Relaxed structures: CsVCl6

In CsVCl6, one Cl atom in 24 was replaced by S, Se or Br. All runs used one cell of 32 atoms, in which the atoms and the lattice relaxed.

S substituting for Cl in CsVCl6 (F-43m), 1 in 24, spin-polarized, relaxed in r2SCAN:
{"group": "Cmm2", "cell": {"a": 14.727, "b": 15.495, "c": 9.285}, "sites": [["Cl", "2a", 0, 0, 0.9769], ["Cl", "2b", 0, 0.5, 0.0147], ["Cl", "2b", 0, 0.5, 0.5288], ["Cl", "4c", 0.25, 0.25, 0.009], ["Cl", "4c", 0.25, 0.25, 0.4944], ["Cl", "8f", 0.108, 0.1031, 0.7253], ["Cl", "8f", 0.1091, 0.3962, 0.7716], ["Cl", "8f", 0.1345, 0.1522, 0.252], ["Cl", "8f", 0.1473, 0.3595, 0.2519], ["Cs", "4d", 0.2361, 0, 0.0079], ["Cs", "4e", 0, 0.2653, 0.5126], ["S", "2a", 0, 0, 0.4671], ["V", "2a", 0, 0, 0.6866], ["V", "2b", 0, 0.5, 0.7741], ["V", "4c", 0.25, 0.25, 0.2504]]}

S substituting for Cl in CsVCl6 (F-43m), 1 in 24, spin-polarized, relaxed in PBEsol:
{"group": "Cmm2", "cell": {"a": 14.475, "b": 15.052, "c": 9.273}, "sites": [["Cl", "2a", 0, 0, 0.9559], ["Cl", "2b", 0, 0.5, 0.0204], ["Cl", "2b", 0, 0.5, 0.5361], ["Cl", "4c", 0.25, 0.25, 0.0138], ["Cl", "4c", 0.25, 0.25, 0.4975], ["Cl", "8f", 0.11, 0.1055, 0.7126], ["Cl", "8f", 0.1103, 0.3938, 0.7776], ["Cl", "8f", 0.1317, 0.1513, 0.2558], ["Cl", "8f", 0.148, 0.3635, 0.2554], ["Cs", "4d", 0.2317, 0, 0.005], ["Cs", "4e", 0, 0.2689, 0.5114], ["S", "2a", 0, 0, 0.457], ["V", "2a", 0, 0, 0.6784], ["V", "2b", 0, 0.5, 0.7816], ["V", "4c", 0.25, 0.25, 0.2546]]}

Br substituting for Cl in CsVCl6 (F-43m), 1 in 24, relaxed in r2SCAN:
{"group": "Cmm2", "cell": {"a": 14.387, "b": 14.549, "c": 10.143}, "sites": [["Br", "2a", 0, 0, 0.5094], ["Cl", "2a", 0, 0, 0.9739], ["Cl", "2b", 0, 0.5, 0.5293], ["Cl", "2b", 0, 0.5, 0.9765], ["Cl", "4c", 0.25, 0.25, 0.0257], ["Cl", "4c", 0.25, 0.25, 0.473], ["Cl", "8f", 0.1114, 0.1103, 0.7494], ["Cl", "8f", 0.1115, 0.3898, 0.7528], ["Cl", "8f", 0.1373, 0.1411, 0.2488], ["Cl", "8f", 0.1397, 0.3615, 0.2499], ["Cs", "4d", 0.2487, 0, 0.002], ["Cs", "4e", 0, 0.2541, 0.502], ["V", "2a", 0, 0, 0.7499], ["V", "2b", 0, 0.5, 0.7532], ["V", "4c", 0.25, 0.25, 0.2491]]}

Br substituting for Cl in CsVCl6 (F-43m), 1 in 24, relaxed in PBEsol:
{"group": "Cmm2", "cell": {"a": 14.197, "b": 14.357, "c": 9.998}, "sites": [["Br", "2a", 0, 0, 0.5066], ["Cl", "2a", 0, 0, 0.9749], ["Cl", "2b", 0, 0.5, 0.5273], ["Cl", "2b", 0, 0.5, 0.9783], ["Cl", "4c", 0.25, 0.25, 0.0243], ["Cl", "4c", 0.25, 0.25, 0.4754], ["Cl", "8f", 0.1122, 0.1111, 0.7486], ["Cl", "8f", 0.1123, 0.3889, 0.7527], ["Cl", "8f", 0.1365, 0.1401, 0.2494], ["Cl", "8f", 0.1388, 0.3623, 0.2503], ["Cs", "4d", 0.2488, 0, 0.0021], ["Cs", "4e", 0, 0.2541, 0.502], ["V", "2a", 0, 0, 0.7491], ["V", "2b", 0, 0.5, 0.7531], ["V", "4c", 0.25, 0.25, 0.2497]]}

Br substituting for Cl in CsVCl6 (F-43m), 1 in 24, relaxed in HSE06:
{"group": "Cmm2", "cell": {"a": 14.749, "b": 14.904, "c": 10.41}, "sites": [["Br", "2a", 0, 0, 0.5186], ["Cl", "2a", 0, 0, 0.9679], ["Cl", "2b", 0, 0.5, 0.5359], ["Cl", "2b", 0, 0.5, 0.968], ["Cl", "4c", 0.25, 0.25, 0.0332], ["Cl", "4c", 0.25, 0.25, 0.4653], ["Cl", "8f", 0.1077, 0.1067, 0.7504], ["Cl", "8f", 0.1078, 0.3933, 0.7519], ["Cl", "8f", 0.1415, 0.144, 0.2491], ["Cl", "8f", 0.1427, 0.3574, 0.2495], ["Cs", "4d", 0.2494, 0, 0.0021], ["Cs", "4e", 0, 0.2535, 0.5015], ["V", "2a", 0, 0, 0.7516], ["V", "2b", 0, 0.5, 0.7521], ["V", "4c", 0.25, 0.25, 0.249]]}
